Relaxed point defects in ScNiP (Pnma)

Each is one defect in a periodic cell, named by the atoms that it adds and removes. Nearby atoms may have rearranged, and its site needn't be the most stable one. Unless it was free, the lattice is the bulk crystal's, which may come from another functional.

One interstitial He atom (HeNi16P16Sc16), relaxed in r2SCAN with the lattice free:
49
Lattice="6.3813 0 7.0392 6.3672 0 -7.0265 -6.3742 7.4775 -0.0064" pbc="T T T"
P 4.663 2.806 -6.225
Sc 6.467 0.936 -5.727
Sc 3.28 4.614 -4.857
P 1.292 6.543 -4.344
Ni 5.462 2.806 -3.955
Ni -0.983 6.543 -3.956
Ni 7.316 0.951 -3.075
Ni 0.942 4.657 -3.082
P 4.88 0.945 -2.698
P -1.494 4.663 -2.704
P 4.906 4.674 -2.691
Sc 3.06 2.807 -2.211
Sc -3.31 6.543 -2.213
Sc 3.045 6.543 -2.159
Sc -0.126 2.806 -1.325
Sc 6.249 2.802 -1.319
Sc -0.12 6.543 -1.345
P 1.7 0.935 -0.816
P 8.067 0.938 -0.818
P 1.693 4.67 -0.824
Ni 4.079 0.942 -0.442
Ni 10.445 0.945 -0.424
Ni -2.295 4.666 -0.448
Ni 4.071 4.663 -0.43
Ni 2.276 2.808 0.42
Ni 8.65 2.8 0.426
Ni 2.284 6.543 0.425
Ni -4.074 6.543 0.462
P 4.67 2.802 0.808
P -1.696 6.543 0.762
P 4.644 6.543 0.808
Sc 6.495 0.928 1.316
Sc 0.12 4.68 1.31
Sc 6.474 4.672 1.306
Sc 9.689 0.946 2.208
Sc 3.287 0.994 2.176
Sc 3.315 4.662 2.202
P 1.475 2.813 2.691
P 7.849 2.795 2.697
P 1.545 6.543 2.666
He -2.764 6.543 3.026
Ni 5.469 2.802 3.078
Ni -0.626 6.543 3.148
Ni 7.311 0.949 3.963
Ni 0.936 4.659 3.957
P 4.913 0.934 4.342
Sc 3.067 2.801 4.822
Sc -0.11 6.543 5.738
P 1.707 4.673 6.216

One interstitial C atom (CNi24P24Sc24), relaxed in r2SCAN with the lattice free:
73
Lattice="6.2959 0 7.0808 6.3732 0.0001 -7.1507 0 11.1642 0.0001" pbc="T T T"
Sc 6.605 0.821 -5.831
Sc 6.528 4.65 -5.841
Sc 6.605 8.479 -5.831
P 7.852 2.778 -4.442
P 7.852 6.523 -4.442
Ni 5.504 2.786 -4.028
Ni 5.504 6.515 -4.028
Ni 5.258 10.232 -3.999
P 7.469 10.232 -3.868
Ni 7.256 4.65 -3.167
Ni 7.273 1.043 -3.032
Ni 7.273 8.257 -3.032
P 4.903 4.65 -2.759
P 4.868 0.975 -2.729
P 4.868 8.325 -2.729
Sc 3.062 10.232 -2.371
Sc 3.055 2.828 -2.27
Sc 9.398 2.789 -2.285
Sc 3.055 6.473 -2.27
Sc 9.398 6.512 -2.285
Sc 9.45 10.232 -2.203
Sc 6.245 10.232 -1.367
Sc 6.213 2.828 -1.313
Sc 6.213 6.472 -1.313
P 1.728 0.963 -0.944
P 8.061 4.65 -0.868
P 1.728 8.337 -0.944
P 8.06 0.968 -0.819
P 1.705 4.65 -0.843
P 8.06 8.332 -0.819
Ni 10.443 0.937 -0.484
Ni 4.11 0.95 -0.504
Ni 10.428 4.65 -0.493
Ni 4.11 8.35 -0.504
Ni 10.443 8.364 -0.484
Ni 4.063 4.65 -0.445
Ni 2.457 10.232 0.062
Ni 2.297 2.769 0.414
Ni 8.635 2.812 0.399
Ni 2.297 6.531 0.414
Ni 8.635 6.488 0.399
Ni 8.631 10.232 0.368
P 4.721 10.232 0.737
P 4.636 2.784 0.821
P 11.027 2.779 0.783
P 4.636 6.516 0.821
P 11.027 6.521 0.783
P 10.988 10.232 0.754
Sc 6.466 0.949 1.278
Sc 6.461 4.65 1.29
Sc 6.466 8.351 1.278
C 1.813 10.232 1.747
Sc 3.24 0.831 2.18
Sc 9.638 0.954 2.156
Sc 3.297 4.65 2.219
Sc 9.659 4.65 2.171
Sc 9.638 8.346 2.156
Sc 3.24 8.469 2.18
P 7.793 10.232 2.632
P 7.814 2.806 2.667
P 7.814 6.494 2.667
Ni 5.397 10.232 3.047
Ni 5.434 2.794 3.093
Ni 5.434 6.506 3.093
Ni 7.215 0.937 3.91
Ni 7.215 8.364 3.91
Ni 7.211 4.65 3.953
P 4.847 0.927 4.329
P 4.847 8.373 4.329
P 4.849 4.65 4.362
Sc 6.208 10.232 5.719
Sc 6.181 2.781 5.766
Sc 6.181 6.519 5.766

One interstitial N atom (NNi24P24Sc24), relaxed in r2SCAN with the lattice free:
73
Lattice="6.373 0 7.1437 6.3033 0 -7.0811 0 11.147 0.0001" pbc="T T T"
Sc 6.434 0.938 -5.761
Sc 6.443 4.635 -5.763
Sc 6.434 8.332 -5.761
P 7.809 2.773 -4.376
P 7.809 6.497 -4.376
P 7.751 10.209 -4.349
Ni 5.423 2.794 -3.984
Ni 5.423 6.476 -3.984
Ni 5.404 10.209 -3.988
Ni 7.224 0.945 -3.115
Ni 7.205 4.635 -3.095
Ni 7.224 8.325 -3.115
P 4.835 0.95 -2.755
P 4.835 8.32 -2.755
P 4.843 4.635 -2.716
Sc 2.996 2.809 -2.275
Sc 2.996 6.461 -2.275
Sc 9.344 2.768 -2.212
Sc 9.344 6.503 -2.212
Sc 3.019 10.209 -2.242
Sc 9.388 10.209 -2.155
Sc 6.27 10.209 -1.423
Sc 6.179 2.771 -1.298
Sc 6.179 6.499 -1.298
P 1.66 0.965 -0.859
P 1.66 8.305 -0.859
P 8.012 0.925 -0.774
P 1.686 4.635 -0.831
P 8.005 4.635 -0.81
P 8.012 8.345 -0.773
Ni 4.022 0.997 -0.517
Ni 4.022 8.273 -0.517
Ni 10.377 0.933 -0.355
Ni 4.04 4.635 -0.42
Ni 10.373 4.635 -0.403
Ni 10.377 8.337 -0.355
P 4.482 10.209 0.314
Ni 2.284 2.778 0.443
Ni 2.284 6.493 0.443
Ni 2.139 10.209 0.36
Ni 8.595 2.787 0.46
Ni 8.595 6.483 0.46
Ni 8.575 10.209 0.496
P 4.633 2.755 0.857
P 10.975 2.794 0.885
P 4.633 6.515 0.857
P 10.975 6.476 0.885
P 10.95 10.209 0.911
Sc 6.451 4.635 1.335
Sc 6.361 0.773 1.361
Sc 6.361 8.497 1.361
N 4.673 10.209 1.988
Sc 3.363 0.787 2.238
Sc 3.31 4.635 2.248
Sc 3.363 8.483 2.239
Sc 9.628 0.943 2.27
Sc 9.617 4.635 2.267
Sc 9.628 8.327 2.27
P 7.786 2.764 2.723
P 7.786 6.506 2.723
P 7.874 10.209 2.781
Ni 5.447 2.749 3.134
Ni 5.447 6.521 3.134
Ni 5.76 10.209 3.507
Ni 7.22 4.635 3.993
Ni 7.287 0.966 4.059
Ni 7.287 8.304 4.059
P 4.865 4.635 4.392
P 4.889 0.943 4.498
P 4.889 8.327 4.498
Sc 6.215 2.811 5.821
Sc 6.215 6.459 5.821
Sc 6.236 10.209 5.929

One interstitial F atom (FNi24P24Sc24), relaxed in r2SCAN with the lattice free:
73
Lattice="6.3616 0 7.0421 6.3937 0 -7.0707 0 11.2202 0" pbc="T T T"
Sc 6.505 4.673 -5.752
Sc 6.486 0.954 -5.743
Sc 6.486 8.393 -5.743
P 7.863 2.818 -4.372
P 7.863 6.528 -4.372
P 7.8 10.284 -4.333
Ni 5.48 2.819 -3.957
Ni 5.48 6.528 -3.957
Ni 5.443 10.284 -3.959
Ni 7.27 0.962 -3.135
Ni 7.278 4.673 -3.101
Ni 7.27 8.385 -3.135
P 4.895 0.954 -2.715
P 4.888 4.673 -2.695
P 4.895 8.393 -2.715
Sc 9.452 10.284 -2.266
Sc 3.064 2.802 -2.205
Sc 9.443 2.821 -2.241
Sc 3.064 6.545 -2.205
Sc 9.443 6.526 -2.241
Sc 3.109 10.284 -2.086
Sc 6.287 10.284 -1.4
Sc 6.262 2.807 -1.319
Sc 6.262 6.539 -1.319
P 8.138 0.985 -0.893
P 8.138 8.362 -0.893
P 1.683 0.964 -0.805
P 1.696 4.673 -0.824
P 8.082 4.673 -0.831
P 1.683 8.383 -0.805
Ni 4.196 0.986 -0.455
Ni 10.506 0.968 -0.466
Ni 4.196 8.36 -0.455
Ni 10.506 8.379 -0.466
Ni 4.076 4.673 -0.428
Ni 10.454 4.673 -0.439
Ni 8.954 10.284 0.271
Ni 2.288 2.815 0.436
Ni 8.657 2.818 0.438
Ni 2.288 6.532 0.436
Ni 8.657 6.528 0.438
Ni 2.032 10.284 0.482
F 6.704 10.284 0.566
P 4.261 10.284 0.735
P 4.666 2.82 0.827
P 11.033 2.81 0.819
P 4.666 6.526 0.827
P 11.033 6.537 0.819
P 11.075 10.284 0.828
Sc 6.499 0.975 1.318
Sc 6.505 4.673 1.308
Sc 6.499 8.371 1.318
Sc 3.28 0.927 2.209
Sc 9.666 0.904 2.21
Sc 3.306 4.673 2.216
Sc 9.684 4.673 2.211
Sc 3.28 8.42 2.209
Sc 9.666 8.443 2.21
P 7.857 2.811 2.704
P 7.857 6.536 2.704
P 7.887 10.284 2.923
Ni 5.46 2.809 3.09
Ni 5.46 6.538 3.09
Ni 5.424 10.284 3.146
Ni 7.243 0.971 3.977
Ni 7.255 4.673 3.955
Ni 7.243 8.376 3.977
P 4.868 0.951 4.345
P 4.878 4.673 4.35
P 4.868 8.396 4.345
Sc 6.219 2.819 5.747
Sc 6.219 6.528 5.747
Sc 6.231 10.284 5.734

One interstitial O atom (Ni24OP24Sc24), relaxed in r2SCAN with the lattice free:
73
Lattice="6.3654 0 7.0558 6.3603 0 -7.0512 0 11.2019 0" pbc="T T T"
Sc 6.481 0.99 -5.782
Sc 6.481 8.357 -5.782
Sc 6.492 4.674 -5.742
P 7.605 10.275 -4.467
P 7.845 2.806 -4.348
P 7.845 6.542 -4.348
Ni 5.451 2.82 -3.961
Ni 5.451 6.528 -3.961
Ni 5.409 10.275 -3.97
Ni 7.153 0.958 -3.136
Ni 7.255 4.674 -3.105
Ni 7.153 8.389 -3.136
P 4.851 0.953 -2.688
P 4.874 4.674 -2.703
P 4.851 8.395 -2.688
Sc 3.046 2.82 -2.222
Sc 9.423 2.803 -2.217
Sc 3.046 6.528 -2.222
Sc 9.423 6.545 -2.217
Sc 3.052 10.275 -2.222
Sc 9.541 10.275 -2.047
Sc 6.231 2.813 -1.317
Sc 6.231 6.534 -1.317
Sc 6.247 10.275 -1.339
P 1.697 0.959 -0.853
P 1.697 8.388 -0.853
P 8.056 0.945 -0.834
P 1.7 4.674 -0.828
P 8.059 4.674 -0.841
P 8.056 8.403 -0.834
Ni 4.071 0.955 -0.429
Ni 10.447 0.964 -0.402
Ni 4.069 4.674 -0.43
Ni 10.429 4.674 -0.437
Ni 4.07 8.392 -0.429
Ni 10.447 8.383 -0.402
Ni 2.207 10.275 0.33
Ni 2.29 2.808 0.431
Ni 8.649 2.813 0.421
Ni 2.29 6.539 0.431
Ni 8.649 6.535 0.421
Ni 8.62 10.275 0.461
P 4.669 2.811 0.82
P 11.025 2.828 0.829
P 4.669 6.537 0.82
P 11.025 6.52 0.829
P 4.679 10.275 0.76
P 11.02 10.275 0.821
Sc 6.489 0.937 1.309
Sc 6.491 4.674 1.299
Sc 6.489 8.41 1.309
Sc 3.32 0.934 2.227
Sc 9.668 0.952 2.215
Sc 3.309 4.674 2.213
Sc 9.667 4.674 2.214
Sc 3.32 8.413 2.227
Sc 9.668 8.395 2.215
P 7.847 2.813 2.688
P 7.847 6.535 2.688
P 7.869 10.275 2.693
Ni 5.475 2.824 3.08
Ni 5.475 6.523 3.08
O 2.875 10.275 3.06
Ni 5.624 10.275 3.119
Ni 7.254 4.674 3.946
Ni 7.283 0.959 3.952
Ni 7.283 8.388 3.952
P 4.877 4.674 4.347
P 4.93 0.967 4.358
P 4.93 8.38 4.358
Sc 6.241 2.824 5.736
Sc 6.241 6.523 5.736
Sc 6.261 10.275 5.737

One interstitial S atom (Ni24P24SSc24), relaxed in r2SCAN with the lattice free:
73
Lattice="6.4192 0 7.1598 6.3225 0 -7.0728 0 11.2226 0" pbc="T T T"
Sc 6.438 4.674 -5.764
Sc 6.406 0.971 -5.732
Sc 6.406 8.378 -5.732
P 7.722 10.286 -4.361
P 7.782 2.843 -4.34
P 7.782 6.506 -4.34
Ni 5.42 2.835 -3.975
Ni 5.42 6.514 -3.975
Ni 5.396 10.286 -3.961
Ni 7.263 0.963 -3.098
Ni 7.22 4.674 -3.076
Ni 7.263 8.386 -3.098
P 4.856 0.971 -2.757
P 4.856 8.378 -2.756
P 4.847 4.674 -2.698
Sc 3.007 2.837 -2.264
Sc 3.007 6.512 -2.264
Sc 9.395 2.796 -2.191
Sc 9.395 6.553 -2.191
Sc 3 10.286 -2.239
Sc 9.48 10.286 -2.241
Sc 6.317 10.286 -1.426
Sc 6.216 2.799 -1.301
Sc 6.216 6.55 -1.301
P 8.064 0.931 -0.781
P 1.667 0.996 -0.819
P 1.681 4.674 -0.84
P 8.038 4.674 -0.795
P 1.667 8.353 -0.819
P 8.064 8.418 -0.781
Ni 4.067 1.064 -0.531
Ni 4.067 8.285 -0.531
Ni 4.058 4.674 -0.414
Ni 10.408 4.674 -0.387
Ni 10.423 0.95 -0.337
Ni 10.423 8.399 -0.337
P 4.418 10.286 0.188
Ni 2.275 2.836 0.431
Ni 2.275 6.512 0.431
Ni 2.109 10.286 0.421
Ni 8.63 2.81 0.467
Ni 8.63 6.539 0.467
Ni 8.64 10.286 0.471
P 4.665 2.807 0.86
P 11.017 2.832 0.896
P 4.665 6.542 0.86
P 11.017 6.517 0.896
P 10.983 10.286 0.96
Sc 6.433 0.857 1.375
Sc 6.488 4.674 1.355
Sc 6.433 8.492 1.375
Sc 3.206 1.012 2.187
Sc 3.206 8.337 2.187
Sc 9.692 0.987 2.29
Sc 3.317 4.674 2.253
Sc 9.662 4.674 2.286
Sc 9.692 8.361 2.29
S 4.67 10.286 2.289
P 7.836 2.806 2.745
P 7.836 6.543 2.745
P 8.019 10.286 2.727
Ni 5.462 2.78 3.153
Ni 5.462 6.569 3.153
Ni 6.095 10.286 3.707
Ni 7.259 4.674 4.007
Ni 7.377 1.056 4.112
Ni 7.377 8.292 4.112
P 4.892 4.674 4.398
P 4.964 0.973 4.54
P 4.964 8.376 4.54
Sc 6.261 2.853 5.841
Sc 6.261 6.496 5.841
Sc 6.291 10.286 6.05

One interstitial B atom (BNi24P24Sc24), relaxed in r2SCAN with the lattice free:
73
Lattice="6.4128 0.0411 7.1028 6.3328 -0.0136 -7.0308 0.0243 11.2023 0.0438" pbc="T T T"
Sc 6.563 8.428 -5.761
Sc 6.453 0.945 -5.678
Sc 6.447 4.659 -5.687
P 7.819 2.82 -4.295
P 7.815 6.542 -4.298
P 7.836 10.326 -4.208
Ni 5.43 2.806 -3.906
Ni 5.453 6.542 -3.91
Ni 5.452 10.268 -3.875
Ni 7.282 8.414 -3.075
Ni 7.245 0.976 -3.027
Ni 7.238 4.674 -3.048
P 4.865 4.684 -2.654
P 4.851 0.925 -2.647
P 4.914 8.404 -2.636
Sc 3.04 2.805 -2.182
Sc 9.401 2.815 -2.153
Sc 9.393 6.54 -2.171
Sc 3.042 6.573 -2.168
Sc 3.023 10.177 -2.057
Sc 9.435 10.304 -2.116
Sc 6.227 2.815 -1.269
Sc 6.273 6.527 -1.276
Sc 6.293 10.308 -1.252
P 1.257 8.213 -1.157
P 1.688 0.938 -0.79
P 8.074 0.966 -0.759
P 1.685 4.672 -0.8
P 8.07 4.674 -0.763
P 8.103 8.42 -0.775
Ni 4.078 0.958 -0.383
Ni 4.071 4.706 -0.391
Ni 10.418 4.676 -0.351
Ni 4.467 8.432 -0.356
Ni 10.449 0.961 -0.346
Ni 10.423 8.421 -0.35
B 2.558 8.616 0.036
Ni 2.26 6.581 0.446
Ni 2.289 2.836 0.455
Ni 8.672 2.821 0.506
Ni 8.669 6.549 0.5
Ni 8.69 10.292 0.532
Ni 2.29 10.477 0.662
P 4.671 2.827 0.863
P 11.041 2.831 0.914
P 4.719 6.536 0.882
P 11.052 6.579 0.938
P 4.767 10.349 0.936
P 11.069 10.287 0.947
Sc 6.568 8.438 1.349
Sc 6.536 0.987 1.372
Sc 6.519 4.665 1.37
Sc 3.3 4.698 2.232
Sc 9.703 0.946 2.317
Sc 3.331 1.001 2.285
Sc 9.704 4.701 2.306
Sc 3.36 8.447 2.25
Sc 9.727 8.433 2.326
P 7.881 6.539 2.739
P 7.886 2.824 2.773
P 7.907 10.305 2.806
Ni 5.491 2.821 3.139
Ni 5.464 6.54 3.115
Ni 5.508 10.311 3.169
Ni 7.19 8.407 3.874
Ni 7.285 0.958 4.017
Ni 7.29 4.682 4.001
P 4.874 4.658 4.35
P 4.905 0.981 4.395
P 4.869 8.424 4.395
Sc 6.268 2.834 5.8
Sc 6.111 6.401 5.778
Sc 6.224 10.376 5.819

One interstitial Co atom (CoNi24P24Sc24, net moment 0.8 μB), relaxed in r2SCAN with the lattice free:
73
Lattice="6.3638 0 7.0354 6.3702 0 -7.0411 0 11.2695 0" pbc="T T T"
Sc 6.479 4.694 -5.767
Sc 6.431 0.892 -5.714
Sc 6.431 8.496 -5.714
P 7.825 2.817 -4.386
P 7.825 6.571 -4.386
P 7.949 10.329 -4.394
Ni 5.42 2.815 -3.998
Ni 5.42 6.573 -3.998
Ni 5.929 10.329 -3.617
Ni 7.361 0.995 -3.067
Ni 7.218 4.694 -3.149
Ni 7.361 8.393 -3.067
P 4.886 0.912 -2.791
P 4.886 8.476 -2.791
P 4.855 4.694 -2.738
Sc 9.398 2.82 -2.255
Sc 9.398 6.568 -2.255
Sc 3.042 2.816 -2.238
Sc 3.042 6.572 -2.238
Sc 9.423 10.329 -2.198
Sc 3.03 10.329 -2.12
Sc 6.223 2.794 -1.36
Sc 6.223 6.594 -1.36
Sc 6.282 10.329 -1.22
P 1.675 4.694 -0.857
P 8.008 4.694 -0.912
P 1.67 0.952 -0.823
P 8.073 0.952 -0.799
P 1.67 8.435 -0.823
P 8.073 8.436 -0.799
Ni 4.064 0.948 -0.475
Ni 10.456 0.984 -0.505
Ni 4.043 4.694 -0.479
Ni 10.412 4.694 -0.483
Ni 4.064 8.44 -0.475
Ni 10.456 8.404 -0.505
Ni 2.261 2.823 0.389
Ni 8.594 2.888 0.354
Ni 8.594 6.5 0.354
Ni 2.261 6.565 0.389
Ni 2.274 10.329 0.418
Co 8.68 10.329 0.467
P 10.983 10.329 0.555
P 11.028 2.855 0.748
P 11.028 6.533 0.748
P 4.641 2.824 0.773
P 4.641 6.564 0.773
P 4.636 10.329 0.812
Sc 6.449 4.694 1.239
Sc 6.461 0.938 1.301
Sc 6.461 8.45 1.301
Sc 9.538 1.186 2.072
Sc 9.538 8.201 2.072
Sc 3.302 0.969 2.168
Sc 3.274 4.694 2.167
Sc 9.635 4.694 2.17
Sc 3.302 8.419 2.168
Ni 10.26 10.329 2.586
P 7.754 2.872 2.697
P 7.754 6.515 2.697
P 7.882 10.329 2.672
Ni 5.426 2.833 3.048
Ni 5.426 6.555 3.048
Ni 5.411 10.329 3.07
Ni 7.235 0.925 3.907
Ni 7.204 4.694 3.93
Ni 7.235 8.463 3.907
P 4.87 0.949 4.293
P 4.838 4.694 4.316
P 4.87 8.439 4.293
Sc 6.224 2.813 5.682
Sc 6.224 6.575 5.682
Sc 6.263 10.329 5.653
